Relaxed structures from a DFT study of H on O's site in a stack of monoclinic HfO2(010) between W(110) electrodes with 5.6 more O per nm²

They can include metastable forms and reference structures, such as a clean host or a free molecule. Learned potentials proposed many of the starting structures, and made any amorphous part.

A periodic cell (HHf56O123W75), relaxed in r2SCAN:
255
Lattice="10.59 0 0 -1.6816 10.0883 0 -0.566 0.2273 30.3975" pbc="T T T"
W 2.485 0.896 0.039
W 5.65 6.88 -0.001
W 10.433 0.084 0.128
W 2.638 3.517 0.059
W 0.227 5.506 0.082
W 3.034 8.832 0.07
W 6.364 0.468 2.144
W 4.414 7.875 2.146
W 9.067 1.142 2.212
W 3.927 2.483 2.225
W 6.619 3.155 2.164
W 9.318 3.82 2.204
W 1.419 4.492 2.24
W 4.152 5.175 2.196
W 6.85 5.846 2.165
W -1.045 6.53 2.196
W 1.658 7.178 2.243
W 7.117 8.537 2.181
W -0.761 9.214 2.243
W 1.958 9.872 2.197
W 1.183 1.821 2.261
W 2.393 0.801 4.45
W 5.124 1.476 4.397
W 7.825 2.138 4.435
W -0.07 2.818 4.45
W 2.666 3.49 4.441
W 5.384 4.159 4.421
W 8.089 4.836 4.445
W 2.927 6.178 4.405
W 5.629 6.845 4.421
W 8.335 7.522 4.436
W 0.455 8.195 4.447
W 3.186 8.876 4.418
W 5.889 9.535 4.425
W 10.277 0.125 4.465
W 0.194 5.498 4.475
W 3.871 2.472 6.635
W 1.402 4.479 6.637
W 1.7 7.199 6.645
W 1.991 9.883 6.625
W 6.347 0.437 6.684
W 9.065 1.13 6.713
W 1.177 1.811 6.668
W 6.601 3.157 6.659
W 9.295 3.808 6.723
W 4.134 5.142 6.653
W 6.86 5.83 6.668
W -1.054 6.501 6.726
W 4.4 7.842 6.655
W 7.109 8.521 6.706
W -0.783 9.186 6.706
W 2.396 0.751 8.83
W 5.111 1.521 8.818
W 5.284 4.183 8.801
W 2.748 6.053 8.808
W 5.53 6.862 8.799
W 0.593 8.235 8.75
W 10.311 0.136 8.883
W 7.734 2.109 8.907
W 2.623 3.431 8.95
W 0.199 5.535 8.851
W 5.82 9.573 8.853
W -0.026 2.836 8.967
W 7.999 4.788 8.978
W 8.215 7.47 9.019
W 3.171 8.796 8.969
O -0.438 7.119 10.154
O 4.877 8.277 10.221
O -0.734 4.466 10.304
O 8.135 8.913 10.513
O 7.803 0.726 10.613
O 7.782 3.386 10.617
O 4.98 5.547 10.627
H 2.236 6.027 10.642
O -0.272 1.504 10.654
O 7.744 6.194 10.691
O 2.413 0.636 10.85
O 5.073 0.992 10.796
O 2.121 8.515 10.776
O 3.128 3.266 10.924
Hf 6.582 2.066 11.643
Hf 1.448 2.208 11.626
Hf 6.036 7.115 11.661
Hf 0.824 7.253 11.782
Hf 8.484 4.807 12.049
Hf 3.35 4.939 12.018
Hf 7.67 10.176 12.027
Hf 2.267 10.116 12.149
O 1.478 4.009 12.638
O 6.061 8.912 12.672
O 6.76 3.849 12.778
O 0.656 8.878 12.867
O -0.617 6.24 12.959
O 0.159 1.282 13.142
O 2.083 6.336 13.142
O 4.704 6.334 13.074
O 5.425 1.272 13.244
O 8.049 1.341 13.162
O 7.312 6.268 13.205
O 2.755 1.35 13.28
O 9.446 3.811 13.513
O 3.332 8.887 13.479
O 8.575 8.93 13.493
O 4.122 3.881 13.561
Hf 0.564 4.907 14.198
Hf 5.03 9.94 14.181
Hf 5.865 4.921 14.255
Hf -0.335 10.006 14.266
Hf 8.555 7.224 14.639
Hf 9.38 2.138 14.681
Hf 4.099 2.152 14.726
Hf 3.29 7.216 14.665
O 0.555 3.18 15.298
O -0.321 8.243 15.328
O 5.024 8.233 15.302
O 5.824 3.208 15.372
O 7.965 0.747 15.68
O 2.665 0.753 15.739
O -0.827 5.798 15.721
O 1.827 5.811 15.659
O 7.123 5.805 15.713
O 5.326 0.739 15.806
O 0.012 0.753 15.79
O 4.476 5.809 15.77
O 8.484 3.196 16.149
O 2.351 8.246 16.134
O 7.643 8.24 16.136
O 3.175 3.208 16.179
Hf 1.442 2.149 16.842
Hf 6.743 2.127 16.834
Hf 0.604 7.181 16.804
Hf 5.907 7.182 16.831
Hf 8.481 4.939 17.245
Hf 3.185 4.946 17.258
Hf 2.347 9.975 17.263
Hf 7.635 9.968 17.265
O 1.43 3.898 17.897
O 6.747 3.88 17.917
O 0.599 8.918 17.907
O 5.891 8.928 17.905
O 0.154 1.268 18.297
O 5.454 1.278 18.307
O -0.69 6.315 18.263
O 1.963 6.331 18.343
O 4.613 6.321 18.288
O 2.8 1.279 18.367
O 8.1 1.268 18.368
O 7.259 6.324 18.365
O 4.082 3.886 18.744
O 9.372 3.877 18.739
O 3.248 8.927 18.752
O 8.527 8.923 18.755
Hf 0.518 4.921 19.403
Hf 5.826 4.918 19.414
Hf -0.308 9.965 19.411
Hf 4.987 9.973 19.422
Hf 3.237 7.191 19.845
Hf 4.075 2.143 19.851
Hf 9.371 2.148 19.862
Hf 8.528 7.19 19.858
O 0.518 3.181 20.489
O 5.808 3.19 20.516
O -0.318 8.229 20.496
O 4.984 8.237 20.506
O 1.803 5.801 20.843
O 2.65 0.733 20.868
O 7.944 0.743 20.896
O -0.841 5.791 20.945
O 7.096 5.808 20.878
O -0.003 0.751 20.989
O 5.299 0.752 20.974
O 4.456 5.803 20.952
O 3.138 3.184 21.302
O 8.441 3.191 21.322
O 2.325 8.239 21.33
O 7.634 8.239 21.362
Hf 1.421 2.114 22.009
Hf 6.719 2.129 22.023
Hf 0.592 7.168 21.993
Hf 5.889 7.196 22.013
Hf 3.166 4.925 22.402
Hf 8.459 4.933 22.439
Hf 2.343 9.97 22.445
Hf 7.616 9.972 22.477
O 1.427 3.864 23.053
O 6.728 3.867 23.102
O 0.586 8.901 23.118
O 5.875 8.922 23.134
O 0.133 1.23 23.541
O 2.786 1.268 23.479
O 5.436 1.261 23.513
O -0.708 6.332 23.459
O 1.961 6.322 23.475
O 4.606 6.335 23.471
O 8.07 1.262 23.563
O 7.251 6.324 23.55
O 4.088 3.886 23.849
O 9.353 3.851 23.869
O 3.24 8.911 23.931
O 8.489 8.905 23.995
Hf 0.511 4.916 24.528
Hf 5.822 4.947 24.56
Hf -0.34 9.895 24.58
Hf 4.945 9.937 24.643
Hf 3.981 2.179 25
Hf 3.26 7.153 25.026
Hf 9.279 2.152 25.072
Hf 8.522 7.168 25.114
O 0.396 3.207 25.63
O 5.63 3.305 25.744
O 4.943 8.231 25.795
O -0.384 8.257 25.83
O 2.532 0.773 25.948
O 1.858 5.759 25.926
O 7.144 5.761 26.047
O 7.814 0.768 26.1
O -0.798 5.766 26.058
O 4.495 5.793 26.126
O 5.17 0.887 26.282
O 2.945 3.214 26.347
O 8.2 3.252 26.361
O 2.264 8.302 26.39
O -0.205 0.857 26.496
O 7.494 8.256 26.57
Hf 0.762 7 27.136
Hf 6.563 2.333 27.239
Hf 5.948 6.978 27.211
Hf 1.218 2.329 27.277
Hf 2.024 9.997 27.433
Hf 3.474 4.709 27.686
Hf 8.826 4.773 27.697
Hf 7.345 9.951 27.658
O -0.538 3.161 28.283
O 2.298 1.037 28.446
O 2.41 6.342 28.399
O 4.78 3.041 28.549
O 1.895 3.785 28.489
O -0.263 5.939 28.483
O 7.473 1.044 28.634
O 7.631 6.334 28.637
O 0.991 8.562 28.604
O 7.281 3.703 28.7
O 5.039 5.772 28.688
O 5.753 8.439 28.7
O -1.843 9.018 29.013
O 3.362 10.236 29.028
W 4.579 1.769 30.348
W -0.554 2.986 30.264
W -0.131 8.468 30.325
W 5.4 9.806 30.276
W 7.408 2.346 30.379
W 4.803 4.383 30.352
W 7.56 5.035 30.367
W 2.361 6.415 30.39
W 7.835 7.664 30.354

A periodic cell (HHf56O123W75), relaxed in r2SCAN:
255
Lattice="10.59 0 0 -1.6816 10.0883 0 -0.566 0.2273 30.3975" pbc="T T T"
W 2.465 0.883 0.042
W 5.625 6.857 0.012
W 10.418 0.068 0.132
W 2.621 3.499 0.06
W 0.21 5.492 0.091
W 3.018 8.81 0.075
W 6.341 0.448 2.154
W 9.047 1.125 2.211
W 3.908 2.463 2.229
W 6.594 3.134 2.168
W 9.295 3.804 2.205
W 1.399 4.474 2.247
W 4.131 5.154 2.208
W 6.83 5.831 2.167
W -1.067 6.513 2.201
W 4.388 7.858 2.158
W 7.095 8.519 2.186
W -0.783 9.191 2.248
W 1.938 9.857 2.202
W 1.164 1.802 2.264
W 1.635 7.16 2.251
W 2.381 0.774 4.447
W 5.103 1.452 4.413
W 7.801 2.121 4.428
W -0.092 2.794 4.448
W 2.644 3.466 4.448
W 5.362 4.143 4.431
W 8.062 4.811 4.442
W 2.898 6.16 4.422
W 5.609 6.824 4.433
W 8.312 7.501 4.45
W 0.44 8.173 4.447
W 3.157 8.845 4.434
W 5.867 9.518 4.43
W 10.259 0.102 4.468
W 0.168 5.476 4.473
W 3.862 2.446 6.645
W 1.383 4.469 6.622
W 6.327 0.429 6.677
W 9.015 1.106 6.702
W 1.163 1.799 6.664
W 6.574 3.139 6.671
W 9.266 3.796 6.704
W 4.11 5.12 6.662
W 6.826 5.829 6.68
W -1.063 6.486 6.723
W 1.643 7.144 6.678
W 4.376 7.834 6.658
W 7.083 8.496 6.729
W -0.792 9.162 6.7
W 1.96 9.843 6.655
W 10.255 0.12 8.806
W 2.402 0.745 8.833
W 5.125 1.504 8.841
W 0.019 2.739 8.846
W 2.691 6.04 8.816
W 5.449 6.825 8.78
W 7.774 2.135 8.917
W 2.625 3.435 8.938
W 5.248 4.18 8.851
W 7.973 4.835 8.915
W 0.494 8.197 8.875
W 3.163 8.782 8.941
W 0.132 5.367 8.984
W 8.371 7.427 9.03
W 5.825 9.582 8.953
O 4.884 8.253 10.242
O 7.548 9.005 10.235
O -0.76 7.951 10.467
O 7.735 0.84 10.64
O -0.24 1.444 10.605
O 8.188 3.474 10.593
O 4.997 5.524 10.634
H 2.36 6.108 10.656
O 7.695 6.24 10.668
O 2.055 8.527 10.685
O 2.407 0.656 10.829
O 5.054 1.159 10.834
O 3.092 3.321 10.899
O -0.214 5.379 10.958
Hf 1.445 2.233 11.607
Hf 6.613 2.213 11.656
Hf 6.013 7.126 11.684
Hf 0.709 7.169 11.666
Hf 9.339 0.128 12.011
Hf 3.326 4.948 12.073
Hf 8.621 4.99 12.076
Hf 2.278 10.095 12.116
O 6.809 3.963 12.702
O 6.073 8.943 12.664
O 1.574 3.933 12.782
O 0.717 8.863 12.878
O 0.184 1.31 13.119
O 8.108 1.378 13.14
O 2.07 6.33 13.138
O 4.701 6.353 13.076
O 2.809 1.346 13.246
O 5.495 1.303 13.229
O 7.319 6.349 13.207
O -0.635 6.376 13.194
O 3.372 8.908 13.44
O 8.591 8.961 13.434
O 4.202 3.878 13.531
O 9.477 3.863 13.52
Hf 0.592 4.949 14.226
Hf 5.899 4.947 14.247
Hf -0.29 9.997 14.209
Hf 5.056 9.971 14.165
Hf 3.28 7.249 14.646
Hf 4.128 2.16 14.704
Hf 9.418 2.178 14.683
Hf 8.584 7.26 14.652
O 0.55 3.226 15.345
O 5.865 3.23 15.347
O 5.017 8.265 15.298
O -0.337 8.308 15.377
O 2.685 0.779 15.721
O 7.984 0.783 15.667
O 1.842 5.846 15.679
O 4.486 5.835 15.747
O 7.144 5.836 15.711
O 0.03 0.786 15.783
O 5.343 0.767 15.798
O -0.809 5.837 15.789
O 2.347 8.282 16.117
O 7.632 8.286 16.138
O 3.198 3.234 16.151
O 8.495 3.226 16.151
Hf 1.462 2.16 16.827
Hf 6.763 2.153 16.824
Hf 0.608 7.213 16.817
Hf 5.913 7.216 16.815
Hf 3.201 4.966 17.245
Hf 8.496 4.965 17.254
Hf 2.36 10.002 17.254
Hf 7.654 10 17.254
O 1.461 3.91 17.906
O 6.754 3.9 17.916
O 0.623 8.942 17.927
O 5.899 8.955 17.904
O 0.174 1.291 18.299
O 5.469 1.298 18.303
O -0.674 6.345 18.3
O 4.625 6.341 18.279
O 1.977 6.351 18.345
O 2.819 1.301 18.364
O 8.115 1.294 18.366
O 7.268 6.348 18.366
O 4.098 3.906 18.74
O 9.39 3.897 18.743
O 3.262 8.946 18.745
O 8.54 8.946 18.755
Hf 0.538 4.935 19.398
Hf 5.837 4.939 19.404
Hf -0.297 9.985 19.409
Hf 5 9.992 19.412
Hf 4.088 2.164 19.845
Hf 3.247 7.212 19.837
Hf 9.384 2.166 19.859
Hf 8.541 7.21 19.855
O 0.526 3.199 20.497
O 5.818 3.21 20.517
O -0.315 8.255 20.51
O 4.993 8.257 20.507
O 1.813 5.816 20.848
O 2.66 0.751 20.871
O 7.954 0.758 20.897
O 7.105 5.823 20.88
O 0.004 0.77 20.996
O 5.306 0.772 20.977
O -0.83 5.809 20.957
O 4.464 5.822 20.952
O 3.147 3.201 21.302
O 8.447 3.206 21.323
O 2.331 8.253 21.329
O 7.638 8.254 21.366
Hf 1.43 2.128 22.007
Hf 6.725 2.143 22.017
Hf 0.597 7.18 21.989
Hf 5.894 7.209 22.006
Hf 3.172 4.941 22.398
Hf 8.465 4.95 22.433
Hf 2.349 9.983 22.44
Hf 7.622 9.985 22.473
O 1.437 3.874 23.061
O 6.734 3.876 23.107
O 0.595 8.91 23.123
O 5.88 8.93 23.139
O 0.14 1.24 23.547
O 2.792 1.277 23.483
O 5.444 1.27 23.519
O -0.703 6.346 23.469
O 1.966 6.332 23.481
O 4.61 6.346 23.475
O 8.075 1.272 23.564
O 7.255 6.334 23.554
O 4.094 3.895 23.85
O 9.359 3.863 23.868
O 3.243 8.921 23.937
O 8.492 8.916 24
Hf 0.515 4.927 24.524
Hf 5.825 4.953 24.555
Hf -0.336 9.9 24.576
Hf 4.95 9.941 24.638
Hf 3.986 2.187 24.997
Hf 3.261 7.16 25.026
Hf 9.282 2.164 25.062
Hf 8.523 7.176 25.112
O 0.394 3.218 25.635
O 5.629 3.314 25.753
O 4.94 8.24 25.811
O -0.385 8.265 25.838
O 1.858 5.763 25.933
O 2.527 0.784 25.954
O 7.143 5.768 26.05
O 7.812 0.777 26.102
O -0.8 5.772 26.064
O 4.492 5.799 26.13
O 5.164 0.894 26.294
O 2.945 3.22 26.345
O 8.2 3.256 26.36
O 2.259 8.303 26.398
O -0.206 0.864 26.498
O 7.487 8.261 26.578
Hf 0.754 7 27.138
Hf 6.565 2.329 27.233
Hf 5.945 6.975 27.211
Hf 1.225 2.327 27.265
Hf 2.016 9.997 27.433
Hf 3.468 4.712 27.683
Hf 8.826 4.769 27.695
Hf 7.349 9.963 27.651
O -0.54 3.153 28.286
O 2.4 6.334 28.407
O 2.283 1.027 28.453
O 1.895 3.774 28.493
O -0.269 5.938 28.489
O 7.456 1.023 28.638
O 4.771 3.032 28.561
O 7.628 6.317 28.638
O 0.986 8.557 28.617
O 7.282 3.689 28.704
O 5.033 5.762 28.691
O 5.777 8.403 28.749
O -1.857 9.007 29.014
O 3.348 10.216 29.038
W -0.563 2.971 30.261
W 7.815 7.649 30.339
W -0.15 8.452 30.329
W 5.378 9.792 30.288
W 4.565 1.754 30.352
W 7.39 2.327 30.383
W 4.787 4.366 30.356
W 7.542 5.017 30.367
W 2.349 6.399 30.394

A periodic cell (HHf56O123W75), relaxed in r2SCAN:
255
Lattice="10.59 0 0 -1.6816 10.0883 0 -0.566 0.2273 30.3975" pbc="T T T"
W 2.51 0.883 0.044
W 5.682 6.866 0.002
W 10.459 0.069 0.13
W 2.67 3.5 0.064
W 0.258 5.492 0.083
W 3.054 8.817 0.07
W 6.391 0.452 2.147
W 4.445 7.861 2.146
W 9.094 1.125 2.215
W 3.96 2.465 2.231
W 6.648 3.138 2.169
W 9.347 3.802 2.208
W 1.451 4.477 2.244
W 4.183 5.159 2.195
W 6.883 5.828 2.167
W -1.012 6.513 2.202
W 1.688 7.163 2.245
W 7.151 8.521 2.186
W -0.727 9.197 2.248
W 1.99 9.856 2.206
W 1.214 1.803 2.266
W 5.155 1.453 4.419
W 7.858 2.114 4.446
W -0.036 2.794 4.449
W 2.702 3.464 4.44
W 5.421 4.139 4.426
W 2.963 6.161 4.404
W 5.664 6.831 4.414
W 8.378 7.5 4.438
W 3.222 8.861 4.429
W 5.923 9.519 4.427
W 10.32 0.101 4.466
W 2.434 0.779 4.461
W 8.127 4.815 4.451
W 0.231 5.476 4.477
W 0.496 8.174 4.456
W 1.443 4.457 6.625
W 4.163 5.134 6.622
W 6.372 0.415 6.721
W 9.096 1.107 6.693
W 1.212 1.773 6.668
W 3.907 2.461 6.673
W 6.62 3.133 6.671
W 9.329 3.789 6.73
W 6.904 5.817 6.661
W -1.001 6.483 6.747
W 1.744 7.18 6.652
W 4.428 7.84 6.651
W 7.153 8.5 6.678
W -0.738 9.16 6.713
W 2.032 9.857 6.669
W 2.428 0.738 8.835
W 5.377 4.227 8.808
W 2.889 6.042 8.809
W 5.528 6.847 8.769
W 0.723 8.179 8.827
W 5.123 1.48 8.89
W 7.853 2.051 8.888
W 2.569 3.439 8.945
W 0.301 5.458 8.869
W 5.938 9.502 8.854
W 8.678 10.152 8.868
W 0.014 2.796 8.955
W 7.974 4.772 8.974
W 8.264 7.489 9.01
W 3.21 8.89 9.136
O -0.436 6.965 10.018
O -0.709 4.407 10.283
O 4.95 8.214 10.272
O 5.245 2.981 10.39
O 7.847 0.685 10.612
O 7.824 3.296 10.58
H 2.952 6.34 10.584
O 5.175 0.354 10.656
O -0.296 1.507 10.661
O 7.829 6.218 10.727
O 8.618 8.863 10.724
O 2.346 0.576 10.918
O 2.904 3.301 10.902
O 1.612 8.36 10.862
Hf 6.508 2.012 11.586
Hf 6.125 7.164 11.648
Hf 1.396 2.171 11.653
Hf -0.301 7.974 11.808
Hf 9.349 0.15 12.007
Hf 8.481 4.73 12.014
Hf 3.112 4.955 12.054
Hf 2.206 9.959 12.171
O 6.778 3.797 12.743
O 1.406 3.923 12.732
O 4.748 6.196 12.749
O 6.2 8.892 12.714
O -0.67 6.304 12.93
O 0.114 1.244 13.197
O 5.361 1.233 13.153
O 8.046 1.331 13.191
O 7.305 6.232 13.22
O 0.818 8.853 13.234
O 2.732 1.332 13.287
O 2.082 6.224 13.279
O 8.833 8.789 13.264
O 3.456 8.81 13.363
O 4.102 3.87 13.502
O 9.439 3.851 13.523
Hf 5.829 4.904 14.162
Hf 0.555 4.993 14.195
Hf 5.015 9.959 14.17
Hf -0.328 10.061 14.381
Hf 4.065 2.185 14.687
Hf 9.352 2.185 14.698
Hf 8.51 7.187 14.676
Hf 3.189 7.256 14.659
O 0.518 3.231 15.332
O 5.806 3.216 15.323
O 4.967 8.257 15.29
O -0.467 8.309 15.469
O 7.929 0.775 15.691
O -0.889 5.825 15.71
O 4.412 5.837 15.672
O 7.067 5.815 15.707
O 5.296 0.749 15.753
O -0.035 0.794 15.814
O 2.639 0.805 15.783
O 1.746 5.843 15.756
O 7.543 8.303 16.04
O 2.268 8.307 16.088
O 3.152 3.245 16.157
O 8.438 3.225 16.151
Hf 6.707 2.147 16.811
Hf 0.554 7.22 16.844
Hf 5.856 7.197 16.786
Hf 1.409 2.209 16.864
Hf 3.152 4.982 17.239
Hf 8.436 4.951 17.259
Hf 2.328 10.013 17.272
Hf 7.596 9.984 17.269
O 1.427 3.926 17.929
O 6.712 3.894 17.91
O 5.877 8.929 17.905
O 0.62 8.944 17.959
O 4.579 6.333 18.241
O 0.131 1.289 18.31
O 5.429 1.293 18.281
O -0.724 6.326 18.27
O 2.781 1.311 18.376
O 8.073 1.283 18.363
O 7.226 6.347 18.352
O 1.934 6.363 18.369
O 4.058 3.91 18.735
O 9.35 3.89 18.735
O 3.247 8.937 18.726
O 8.523 8.924 18.719
Hf 0.494 4.944 19.423
Hf 5.794 4.942 19.404
Hf -0.33 9.992 19.423
Hf 4.968 9.987 19.414
Hf 3.21 7.214 19.846
Hf 4.053 2.174 19.851
Hf 9.348 2.162 19.863
Hf 8.499 7.207 19.857
O 0.49 3.201 20.5
O 5.79 3.212 20.509
O -0.355 8.253 20.509
O 4.962 8.256 20.502
O 2.629 0.754 20.875
O 7.925 0.759 20.891
O -0.867 5.812 20.946
O 1.778 5.818 20.858
O 4.431 5.824 20.937
O 7.073 5.825 20.869
O -0.026 0.768 20.993
O 5.278 0.772 20.962
O 3.117 3.206 21.299
O 8.419 3.208 21.319
O 2.297 8.264 21.317
O 7.606 8.262 21.35
Hf 1.403 2.13 22.017
Hf 6.701 2.143 22.017
Hf 0.569 7.19 21.998
Hf 5.871 7.211 22.008
Hf 3.149 4.943 22.406
Hf 8.441 4.945 22.441
Hf 2.328 9.988 22.447
Hf 7.6 9.984 22.483
O 1.417 3.878 23.06
O 6.713 3.879 23.099
O 0.576 8.918 23.125
O 5.863 8.934 23.133
O 0.121 1.242 23.545
O 2.773 1.287 23.48
O 5.425 1.272 23.506
O -0.722 6.343 23.462
O 1.947 6.341 23.474
O 4.591 6.344 23.463
O 7.237 6.338 23.542
O 8.056 1.277 23.561
O 4.077 3.896 23.847
O 9.341 3.862 23.868
O 3.231 8.922 23.926
O 8.479 8.914 23.993
Hf 0.499 4.929 24.532
Hf 5.811 4.958 24.56
Hf -0.352 9.908 24.592
Hf 4.936 9.949 24.647
Hf 3.979 2.189 24.999
Hf 3.252 7.164 25.025
Hf 9.273 2.159 25.072
Hf 8.514 7.175 25.113
O 0.387 3.218 25.635
O 5.629 3.311 25.744
O 4.941 8.237 25.789
O -0.388 8.263 25.831
O 2.538 0.78 25.949
O 1.848 5.771 25.919
O 7.134 5.772 26.034
O 7.821 0.77 26.099
O -0.807 5.776 26.064
O 4.487 5.801 26.126
O 5.175 0.889 26.276
O 2.944 3.224 26.343
O 8.199 3.258 26.365
O 2.263 8.309 26.39
O -0.196 0.854 26.484
O 7.494 8.259 26.573
Hf 0.763 7.005 27.138
Hf 6.564 2.335 27.242
Hf 5.948 6.982 27.209
Hf 1.226 2.331 27.274
Hf 2.03 10.002 27.439
Hf 3.49 4.704 27.694
Hf 8.846 4.761 27.707
Hf 7.357 9.953 27.662
O -0.523 3.146 28.287
O 2.296 1.029 28.445
O 2.426 6.336 28.395
O 4.8 3.023 28.543
O 1.916 3.771 28.496
O -0.233 5.918 28.484
O 7.482 1.039 28.633
O 7.655 6.325 28.637
O 1.007 8.557 28.606
O 7.297 3.694 28.708
O 5.062 5.759 28.685
O 5.758 8.438 28.694
O -1.826 9.007 29.012
O 3.374 10.226 29.028
W -0.529 2.967 30.277
W -0.105 8.456 30.333
W 5.434 9.791 30.279
W 4.606 1.755 30.354
W 7.435 2.333 30.381
W 4.831 4.369 30.353
W 7.586 5.022 30.373
W 2.389 6.401 30.388
W 7.862 7.65 30.356
